Relaxed structures: I4/mmm ZrH2(101) on Fm-3m CdF2(111)

9 cells of ZrH2(101) on 7 of CdF2(111), with [010] along [2-31]; the film is strained by +2.6% and −4.4% in the plane and +1.1% along its normal. The learned potential PET-MAD placed the film on the substrate, for up to three pairs of terminations. DFT then relaxed up to 6 Å on each side of the interface, with the rest of the substrate held and the rest of the film rigid, and the same atoms of each slab alone.

The interface (42 Cd, 84 F, 72 H and 36 Zr atoms), relaxed in r2SCAN+rVV10:
234
Lattice="-1.9016 9.8809 0 -7.6063 -6.5872 0 0 0 43.2" pbc="T T F"
F -7.605 -6.583 7.066
F -5.703 -3.29 7.066
F -7.605 0.004 7.066
F -3.802 0.004 7.066
F -5.703 3.297 7.066
F -1.9 3.297 7.066
F -3.802 6.591 7.066
Cd -7.603 -2.193 7.844
Cd -3.8 -2.193 7.844
Cd -5.701 1.1 7.844
Cd -1.898 1.1 7.844
Cd -7.603 4.394 7.844
Cd -3.8 4.394 7.844
Cd -1.898 7.687 7.844
F -7.604 -4.39 8.64
F -5.703 -1.096 8.64
F -1.899 -1.096 8.64
F -7.604 2.197 8.64
F -3.801 2.197 8.64
F -5.703 5.491 8.64
F -1.899 5.491 8.64
F -7.605 -2.195 10.183
F -3.802 -2.195 10.183
F -5.704 1.099 10.183
F -1.901 1.099 10.183
F -7.605 4.393 10.183
F -3.802 4.393 10.183
F -1.901 7.686 10.183
Cd -7.606 -4.391 10.946
Cd -5.704 -1.098 10.946
Cd -1.901 -1.098 10.946
Cd -7.606 2.196 10.946
Cd -3.803 2.196 10.946
Cd -5.704 5.49 10.946
Cd -1.901 5.489 10.946
F -5.705 -3.294 11.729
F -7.607 0 11.729
F -3.804 0 11.729
F 0 0 11.729
F -5.705 3.293 11.729
F -1.902 3.293 11.729
F -3.804 6.587 11.729
F -7.606 -4.391 13.268
F -5.705 -1.098 13.268
F -1.902 -1.098 13.268
F -7.606 2.196 13.268
F -3.803 2.196 13.268
F -5.705 5.489 13.268
F -1.902 5.489 13.268
Cd -5.705 -3.294 14.044
Cd -7.606 0 14.044
Cd -3.803 0 14.044
Cd 0 0 14.044
Cd -5.705 3.294 14.044
Cd -1.902 3.294 14.044
Cd -3.803 6.587 14.044
F -7.606 -2.196 14.82
F -3.803 -2.196 14.82
F -5.705 1.098 14.82
F -1.902 1.098 14.82
F -7.606 4.392 14.82
F -3.803 4.391 14.82
F -1.902 7.685 14.82
F -5.705 -3.294 16.373
F -7.606 0 16.373
F -3.803 0 16.373
F 0 0 16.373
F -5.705 3.294 16.373
F -1.902 3.294 16.373
F -3.803 6.587 16.373
Cd -7.606 -2.196 17.149
Cd -3.803 -2.196 17.149
Cd -5.705 1.098 17.149
Cd -1.902 1.098 17.149
Cd -7.606 4.392 17.149
Cd -3.803 4.391 17.149
Cd -1.902 7.685 17.149
F -7.606 -4.391 17.926
F -5.705 -1.098 17.926
F -1.902 -1.098 17.926
F -7.606 2.196 17.926
F -3.803 2.196 17.926
F -5.705 5.489 17.926
F -1.902 5.489 17.926
F -3.874 -2.252 19.452
F -7.673 -2.184 19.475
F -5.663 1.082 19.457
F -3.735 4.383 19.474
F -1.801 1.005 19.622
F -7.679 4.344 19.567
F -1.918 7.936 19.603
Cd -7.602 -4.333 20.211
Cd -5.805 -1.137 20.191
Cd -7.48 2.203 20.205
Cd -3.723 2.156 20.232
Cd -5.667 5.472 20.244
Cd -1.971 5.585 20.247
Cd -2.023 -1.169 20.273
F -7.682 0.062 20.936
F -3.935 -0.12 20.967
F -5.559 3.288 20.961
F -3.854 6.621 21.041
F -5.709 -3.314 21.069
F -1.839 3.31 21.127
F -7.423 -5.121 22.33
F -6.089 -1.143 22.537
F -3.763 1.967 22.546
F -7.447 2.33 22.46
F -1.899 -0.861 22.592
F -5.648 5.38 22.576
F -1.975 5.619 22.577
Cd -4.176 -0.304 23.166
Cd -7.741 0.275 23.237
Cd -5.754 -3.749 23.27
Cd -5.498 3.167 23.275
Cd -1.773 3.51 23.326
Cd -3.887 6.657 23.798
Cd -0.638 0.301 24.109
F -5.83 1.096 24.534
F -7.648 -3.872 24.567
F -8.851 1.735 24.596
F -6.762 4.398 24.646
F -5.072 -2.12 24.652
F -8.259 -1.269 24.738
F -2.986 0.454 24.728
F -3.53 3.457 24.651
H -3.369 8.414 26.056
H -2.025 1.98 26.191
H -5.262 2.971 26.2
H -8.416 4.058 26.165
H -2.698 5.227 26.187
H -5.795 6.238 26.16
H -4.567 -0.323 26.283
H -7.714 0.712 26.283
H -7.056 -2.519 26.358
Zr -9.049 2.208 26.698
Zr -7.741 -4.355 26.78
Zr -5.152 -2.162 26.807
Zr -8.374 -1.092 26.845
Zr -2.613 0.068 26.767
Zr -5.854 1.126 26.811
Zr -3.348 3.4 26.818
Zr -6.522 4.441 26.801
Zr -3.962 6.643 26.877
H -5.836 -3.972 27.533
H -3.915 1.524 27.501
H -7.143 2.594 27.505
H -1.411 3.687 27.541
H -2.022 7.003 27.534
H -3.268 -1.732 27.556
H -6.445 -0.704 27.55
H -0.73 0.4 27.584
H -4.609 4.819 27.561
H -7.671 -4.324 28.919
H -5.13 -2.124 28.95
H -2.594 0.082 28.924
H -5.769 1.171 28.928
H -8.945 2.265 28.895
H -3.24 3.37 28.943
H -6.417 4.463 28.941
H -8.304 -1.03 28.97
H -3.866 6.669 28.979
Zr -5.764 -3.954 29.665
Zr -3.219 -1.74 29.676
Zr -6.385 -0.651 29.67
Zr -0.681 0.44 29.661
Zr -3.854 1.543 29.666
Zr -7.036 2.636 29.655
Zr -1.319 3.724 29.673
Zr -4.496 4.835 29.688
Zr -1.95 7.043 29.673
H -7.004 -2.476 30.394
H -4.467 -0.272 30.396
H -7.635 0.819 30.395
H -1.932 1.906 30.395
H -5.11 3.007 30.396
H -8.273 4.108 30.393
H -2.563 5.212 30.402
H -5.74 6.316 30.4
H -3.198 8.511 30.398
H -5.598 -3.878 31.795
H -3.063 -1.682 31.795
H -6.232 -0.584 31.795
H -0.527 0.514 31.795
H -3.697 1.612 31.795
H -6.866 2.709 31.795
H -1.161 3.807 31.795
H -4.33 4.905 31.795
H -1.795 7.101 31.795
Zr -6.846 -2.41 32.499
Zr -4.31 -0.214 32.499
Zr -7.48 0.884 32.499
Zr -1.775 1.982 32.499
Zr -4.944 3.08 32.499
Zr -8.113 4.178 32.499
Zr -2.409 5.275 32.499
Zr -5.578 6.373 32.499
Zr -3.043 8.569 32.499
H -7.447 -4.232 33.289
H -4.912 -2.036 33.289
H -8.081 -0.938 33.289
H -2.376 0.16 33.289
H -5.545 1.257 33.289
H -8.715 2.355 33.289
H -3.01 3.453 33.289
H -6.179 4.551 33.289
H -3.644 6.747 33.289
H -6.654 -2.369 34.65
H -4.118 -0.173 34.65
H -7.288 0.924 34.65
H -1.583 2.022 34.65
H -4.752 3.12 34.65
H -7.921 4.218 34.65
H -2.217 5.316 34.65
H -5.386 6.414 34.65
H -2.851 8.61 34.65
Zr -7.267 -4.194 35.34
Zr -4.731 -1.998 35.34
Zr -7.901 -0.9 35.34
Zr -2.196 0.198 35.34
Zr -5.365 1.296 35.34
Zr -8.534 2.393 35.34
Zr -2.83 3.491 35.34
Zr -5.999 4.589 35.34
Zr -3.464 6.785 35.34
H -5.359 -3.821 36.209
H -2.823 -1.626 36.209
H -5.993 -0.528 36.209
H -0.288 0.57 36.209
H -3.457 1.668 36.209
H -6.626 2.766 36.209
H -0.922 3.864 36.209
H -4.091 4.962 36.209
H -1.556 7.157 36.209

The strained slab of I4/mmm ZrH2(101) alone (72 H and 36 Zr atoms), relaxed in r2SCAN+rVV10:
108
Lattice="-1.9016 9.8809 0 -7.6063 -6.5872 0 0 0 24" pbc="T T F"
H -7.294 -2.602 6.867
H -4.759 -0.406 6.867
H -7.928 0.692 6.867
H -2.224 1.79 6.867
H -5.393 2.888 6.867
H -8.562 3.986 6.867
H -2.858 5.083 6.867
H -6.027 6.181 6.867
H -3.491 8.377 6.867
Zr -7.929 -4.431 7.726
Zr -5.394 -2.236 7.726
Zr -8.563 -1.138 7.726
Zr -2.858 -0.04 7.726
Zr -6.028 1.058 7.726
Zr -9.197 2.156 7.726
Zr -3.492 3.254 7.726
Zr -6.662 4.352 7.726
Zr -4.126 6.547 7.726
H -6.008 -4.058 8.428
H -3.473 -1.862 8.428
H -6.642 -0.764 8.427
H -0.938 0.334 8.428
H -4.107 1.432 8.428
H -7.276 2.529 8.428
H -1.571 3.627 8.428
H -4.741 4.725 8.428
H -2.205 6.921 8.428
H -7.809 -4.383 9.777
H -5.273 -2.188 9.777
H -8.443 -1.09 9.777
H -2.738 0.008 9.777
H -5.907 1.106 9.777
H -9.077 2.204 9.777
H -3.372 3.302 9.777
H -6.541 4.4 9.777
H -4.006 6.595 9.777
Zr -5.883 -4.009 10.563
Zr -3.348 -1.813 10.563
Zr -6.517 -0.715 10.563
Zr -0.812 0.383 10.563
Zr -3.982 1.48 10.563
Zr -7.151 2.578 10.563
Zr -1.446 3.676 10.563
Zr -4.615 4.774 10.563
Zr -2.08 6.97 10.563
H -7.124 -2.536 11.29
H -4.588 -0.34 11.29
H -7.757 0.758 11.29
H -2.053 1.856 11.29
H -5.222 2.954 11.29
H -8.391 4.052 11.29
H -2.687 5.149 11.29
H -5.856 6.247 11.29
H -3.32 8.443 11.29
H -5.708 -3.935 12.682
H -3.173 -1.739 12.682
H -6.342 -0.642 12.682
H -0.637 0.456 12.682
H -3.806 1.554 12.682
H -6.976 2.652 12.682
H -1.271 3.75 12.682
H -4.44 4.848 12.682
H -1.905 7.044 12.682
Zr -6.955 -2.467 13.387
Zr -4.42 -0.271 13.387
Zr -7.589 0.827 13.387
Zr -1.885 1.925 13.387
Zr -5.054 3.022 13.387
Zr -8.223 4.12 13.387
Zr -2.518 5.218 13.387
Zr -5.688 6.316 13.387
Zr -3.152 8.512 13.387
H -7.557 -4.289 14.177
H -5.021 -2.093 14.177
H -8.191 -0.996 14.177
H -2.486 0.102 14.177
H -5.655 1.2 14.177
H -8.824 2.298 14.177
H -3.12 3.396 14.177
H -6.289 4.494 14.177
H -3.754 6.689 14.177
H -6.763 -2.426 15.538
H -4.228 -0.231 15.538
H -7.397 0.867 15.538
H -1.693 1.965 15.538
H -4.862 3.063 15.538
H -8.031 4.161 15.538
H -2.326 5.259 15.538
H -5.496 6.357 15.538
H -2.96 8.552 15.538
Zr -7.376 -4.251 16.227
Zr -4.841 -2.055 16.227
Zr -8.01 -0.957 16.227
Zr -2.306 0.14 16.227
Zr -5.475 1.238 16.227
Zr -8.644 2.336 16.227
Zr -2.939 3.434 16.227
Zr -6.109 4.532 16.227
Zr -3.573 6.728 16.227
H -5.468 -3.879 17.096
H -2.933 -1.683 17.096
H -6.102 -0.585 17.096
H -0.398 0.513 17.096
H -3.567 1.611 17.096
H -6.736 2.709 17.096
H -1.031 3.806 17.096
H -4.201 4.904 17.096
H -1.665 7.1 17.096
